Relaxed point defects in Ti6AlC4 (Cmcm)

Each is one defect in a periodic cell, named by the atoms that it adds and removes. Nearby atoms may have rearranged, and its site needn't be the most stable one. Unless it was free, the lattice is the bulk crystal's, which may come from another functional.

One Al vacancy (Al9C40Ti60, net moment 0.8 μB), relaxed in r2SCAN:
109
Lattice="-7.7926 -5.1905 0 0 -10.381 0 0 -20.762 16.4307" pbc="T T T"
Ti -6.234 -10.387 0.006
Ti -3.108 -10.387 0.024
Ti 0 -10.396 0.033
Ti -4.684 -5.197 0.024
Ti -1.558 -5.196 0.006
C -4.682 -11.823 0.67
C -1.559 -11.827 0.675
C -6.234 -6.637 0.675
C -3.111 -6.632 0.67
C 0 -6.634 0.672
Ti 0 -2.861 1.215
Ti -6.236 -13.231 1.292
Ti -3.127 -13.216 1.276
Ti -4.666 -8.025 1.276
Ti -1.557 -8.04 1.292
C -4.692 -14.652 2
C -3.1 -9.461 2
C -6.242 -9.406 2
C -1.551 -4.215 2
C 0 -9.481 2.052
Ti -4.693 -10.706 2.408
Ti -3.1 -5.515 2.408
Ti 0 -5.528 2.417
Ti -6.244 -15.977 2.464
Ti -1.549 -10.787 2.464
Ti -6.316 -19.222 4.108
Al -4.588 -17.252 4.108
Ti -4.732 -14.183 4.108
Ti -1.477 -14.031 4.108
Al -3.205 -12.062 4.108
Al -6.211 -12.021 4.108
Ti -3.061 -8.993 4.108
Ti 0 -8.878 4.108
Al -1.582 -6.831 4.108
Ti -6.244 -15.977 5.751
Ti -3.1 -15.896 5.808
Ti 0 -15.909 5.798
Ti -1.549 -10.787 5.751
Ti -4.693 -10.706 5.808
C -6.242 -19.787 6.215
C -3.1 -19.842 6.215
C -4.692 -14.652 6.215
C -1.551 -14.596 6.215
C 0 -9.481 6.163
Ti -4.666 -18.406 6.939
Ti -1.557 -18.421 6.924
Ti -6.236 -13.231 6.924
Ti -3.127 -13.216 6.939
Ti 0 -13.242 7.001
C -4.682 -22.204 7.546
C -6.234 -17.018 7.541
C -3.111 -17.013 7.546
C 0 -17.015 7.543
C -1.559 -11.827 7.541
Ti -6.234 -20.768 8.209
Ti -3.108 -20.768 8.192
Ti -4.684 -15.578 8.192
Ti -1.558 -15.577 8.209
Ti 0 -10.396 8.182
C -6.238 -24.517 8.843
C -1.555 -19.327 8.843
C -4.671 -19.321 8.855
C -3.121 -14.131 8.855
C 0 -14.132 8.867
Ti -4.68 -23.112 9.471
Ti -1.566 -23.109 9.488
Ti -6.227 -17.919 9.488
Ti -3.113 -17.922 9.471
Ti 0 -17.924 9.464
C -6.233 -21.707 10.195
C -3.116 -21.705 10.193
C 0 -21.705 10.193
C -4.676 -16.514 10.193
C -1.56 -16.517 10.195
Ti -6.237 -25.593 10.595
Ti -3.121 -25.595 10.6
Ti -4.672 -20.405 10.6
Ti -1.555 -20.402 10.595
Ti 0 -15.221 10.614
Al -6.228 -29.482 12.323
Ti -4.674 -27.362 12.323
Al -4.678 -24.298 12.323
Al -1.565 -24.292 12.323
Ti -6.229 -22.176 12.323
Ti -3.118 -22.172 12.323
Ti 0 -22.171 12.323
Al -3.115 -19.107 12.323
Al 0 -19.104 12.323
Ti -1.564 -16.986 12.323
Ti -4.672 -30.786 14.046
Ti -3.121 -25.595 14.046
Ti 0 -25.602 14.033
Ti -6.237 -25.593 14.051
Ti -1.555 -20.402 14.051
C -6.233 -32.088 14.451
C -4.676 -26.895 14.453
C -1.56 -26.898 14.451
C -3.116 -21.705 14.453
C 0 -21.705 14.453
Ti -6.227 -28.3 15.158
Ti -3.113 -28.303 15.175
Ti 0 -28.305 15.182
Ti -4.68 -23.112 15.175
Ti -1.566 -23.109 15.158
C -4.671 -29.702 15.791
C -1.555 -29.708 15.803
C -6.238 -24.517 15.803
C -3.121 -24.512 15.791
C 0 -24.513 15.779
